Relaxed surfaces of InF (Pbcm)

Miller indices refer to the conventional cell with roughly a = 6.1 Å, b = 5.6 Å, c = 4.9 Å. A slab's termination, or an adsorbate's site, needn't be the most stable one. Unless it was free, the lattice is the bulk crystal's, which may come from another functional.

A (201) slab (20 F and 20 In atoms), relaxed in r2SCAN+rVV10 with the first 18 atoms held:
40
Lattice="5.4584 0 0 0 11.013 0 0 0 28.2355" pbc="T T F"
F 2.125 6.839 11.552
F 3.333 4.174 11.689
In 2.684 1.724 12.165
In 5.413 7.333 12.324
F 0.604 4.883 12.801
F 4.854 2.218 12.937
In 0.045 10.781 13.414
In 2.774 5.377 13.573
F 2.125 2.927 14.049
F 3.333 0.261 14.186
In 2.684 8.825 14.662
In 5.413 3.42 14.822
F 0.604 0.971 15.298
F 4.854 9.318 15.435
In 0.045 6.869 15.911
In 2.774 1.464 16.071
F 2.125 10.028 16.547
F 3.333 7.362 16.684
In 2.72 9.642 7.274
F 4.845 10.009 8.092
In 0.005 7.634 8.418
F 3.205 8.082 9.137
F 2.087 10.7 9.16
In 2.687 5.606 9.678
In 5.435 0.176 9.91
F 4.86 6.187 10.436
F 0.561 8.802 10.353
In 0.056 3.693 10.902
In 2.774 9.288 11.065
In 2.685 4.913 17.171
In 5.402 10.509 17.333
F 0.598 8.014 17.799
F 4.897 5.399 17.882
In 0.023 3.013 18.325
In 2.771 8.596 18.558
F 3.371 3.502 19.076
F 2.254 6.12 19.099
In 5.453 6.568 19.817
F 0.614 4.193 20.144
In 2.739 4.56 20.961

A (101) slab (12 F and 12 In atoms), relaxed in r2SCAN+rVV10 with the first 10 atoms held:
24
Lattice="5.4584 0 0 0 7.5273 0 0 0 25.4186" pbc="T T F"
In 0.045 3.238 10.824
In 5.413 7.151 10.941
F 3.333 3.96 11.389
F 0.604 4.998 12.202
In 2.684 1.807 12.651
In 2.774 5.72 12.768
F 4.854 2.529 13.216
F 2.125 3.567 14.029
In 0.045 0.377 14.478
In 5.413 4.289 14.595
In 5.457 6.191 7.25
F 3.356 6.864 7.895
F 0.651 0.276 8.676
In 2.678 4.74 8.97
In 2.749 1.056 9.214
F 4.932 5.346 9.534
F 2.173 6.446 10.468
F 3.285 1.081 14.95
F 0.526 2.181 15.885
In 2.71 6.471 16.205
In 2.781 2.787 16.448
F 4.807 7.252 16.743
F 2.103 0.664 17.524
In 0.001 1.336 18.168

A (001) slab (12 F and 12 In atoms), relaxed in r2SCAN+rVV10 with the first 8 atoms held:
24
Lattice="5.4584 0 0 0 5.9261 0 0 0 25.9433" pbc="T T F"
In 2.684 1.387 11.811
F 4.854 2.304 11.811
F 2.125 3.623 11.811
In 5.413 4.539 11.811
In 0.045 1.387 14.132
F 3.333 2.304 14.132
F 0.604 3.623 14.132
In 2.774 4.539 14.132
In 2.761 1.419 7.194
In 0.032 4.507 7.194
F 4.872 2.33 7.309
F 2.142 3.596 7.309
In 0.059 1.408 9.464
F 3.307 2.258 9.51
F 0.578 3.668 9.51
In 2.788 4.518 9.464
F 4.88 2.258 16.433
F 2.151 3.668 16.433
In 2.671 1.408 16.479
In 5.4 4.518 16.479
F 3.316 2.33 18.634
F 0.587 3.596 18.634
In 5.427 1.419 18.75
In 2.698 4.507 18.75
